Relaxed point defects in Zr2Nb2Ba3SrO12 (P-3)

Each is one defect in a periodic cell, named by the atoms that it adds and removes. Nearby atoms may have rearranged, and its site needn't be the most stable one. Unless it was free, the lattice is the bulk crystal's, which may come from another functional.

One Zr vacancy (Ba18Nb12O72Sr6Zr11), relaxed in r2SCAN:
119
Lattice="-8.9335 -5.1577 0 8.9335 -5.1577 0 -17.867 0 19.4239" pbc="T T T"
Zr 0.022 -0.031 0.033
O -1.663 -6.4 1.123
O 4.326 -6.368 1.143
O -2.527 -3.405 1.134
O 0.353 -8.572 1.216
O 1.288 -5.769 1.164
O -4.635 -5.659 1.187
O 3.31 -3.481 1.207
O -1.735 -0.534 1.191
O -7.676 -6.288 1.261
Sr -2.998 -8.623 1.707
Sr -6.005 -3.48 1.725
Sr 0.056 -3.396 1.728
Nb -2.978 -1.768 2.046
Nb -0.048 -6.864 2.06
Nb -5.954 -6.869 2.282
O -4.366 -7.463 3.4
O -0.282 -5.353 3.368
O -4.165 -2.716 3.362
O -7.207 -7.955 3.503
O -1.169 -7.807 3.487
O 1.396 -7.377 3.523
O -6.141 -5.236 3.504
Ba -2.987 -5.161 3.538
Ba 2.977 -5.173 3.523
O -1.588 -2.262 3.476
O -3.249 -0.262 3.506
Ba -8.92 -5.155 3.877
Nb -5.907 -6.912 4.806
Nb 0.02 -6.822 4.945
Nb -3.028 -1.722 4.935
O -5.548 -8.644 5.826
O -7.347 -6.236 5.845
O -1.577 -6.154 5.826
O 1.305 -5.682 5.827
O -2.763 -3.441 5.81
O -4.674 -1.227 5.821
O -10.714 -5.981 5.93
O -4.514 -5.873 5.882
O -8.804 -3.198 5.943
Ba -8.937 -8.228 6.563
Ba -6.23 -3.695 6.564
Ba -11.63 -3.525 6.585
Zr -14.869 -5.126 6.929
Zr -2.994 -5.148 6.961
O -7.109 -9.262 8.364
O -3.213 -6.711 8.42
O -13.377 -4.689 8.367
O -1.477 -4.607 8.415
O -4.17 -4.138 8.399
O -6.289 -1.546 8.377
O -9.172 -6.973 8.777
O -7.222 -4.476 8.778
O -10.377 -4.037 8.773
Ba -5.956 -6.854 8.934
Ba -11.861 -6.868 8.986
Ba -8.94 -1.754 8.971
Zr -8.925 -5.157 9.503
Zr -14.887 -5.184 9.752
Zr -2.945 -5.149 9.781
Ba -8.911 -8.5 10.977
Ba -11.832 -3.481 10.974
Ba -6.031 -3.494 10.978
O -11.713 -8.725 11.141
O -13.597 -6.102 11.109
O -16.345 -5.807 11.106
O -4.433 -5.782 11.124
O -14.718 -3.58 11.097
O -10.621 -0.951 11.143
O -7.629 -6.106 11.174
O -10.406 -5.809 11.17
O -8.758 -3.556 11.169
Zr -8.933 -5.157 12.45
Zr -14.889 -5.15 12.573
Zr -2.982 -5.156 12.595
Ba -17.868 -6.9 13.428
Ba -11.888 -6.862 13.425
Ba -14.915 -1.703 13.434
O -13.335 -9.284 13.635
O -15.072 -6.896 13.624
O -19.247 -4.448 13.645
O -13.289 -4.439 13.619
O -16.31 -4.123 13.617
O -12.105 -1.743 13.632
O -9.109 -6.903 13.656
O -7.331 -4.439 13.652
O -10.358 -4.126 13.653
Nb -14.907 -8.598 14.763
Nb -17.872 -3.425 14.766
Nb -11.901 -3.441 14.76
Ba -8.93 -5.166 15.936
O -14.656 -10.237 15.999
O -16.451 -7.976 15.984
O -13.595 -7.563 15.984
Ba -20.863 -5.157 15.966
O -17.61 -5.08 15.983
Ba -14.892 -5.144 15.961
O -11.686 -5.09 15.986
O -19.423 -2.818 15.987
O -13.453 -2.83 15.987
O -16.559 -2.421 16.001
O -10.614 -2.387 15.985
Nb -14.907 -8.578 17.264
Nb -17.892 -3.45 17.268
Nb -11.897 -3.44 17.261
Sr -17.87 -6.876 17.785
Sr -11.919 -6.868 17.78
Sr -14.906 -1.721 17.848
O -19.205 -4.646 18.239
O -16.211 -9.766 18.303
O -21.242 -6.862 18.263
O -15.257 -6.848 18.251
O -13.233 -4.61 18.274
O -22.142 -3.966 18.271
O -16.207 -3.989 18.293
O -10.233 -3.989 18.276
O -18.231 -1.715 18.301
Zr -20.915 -5.175 19.392
Zr -14.883 -5.111 19.403
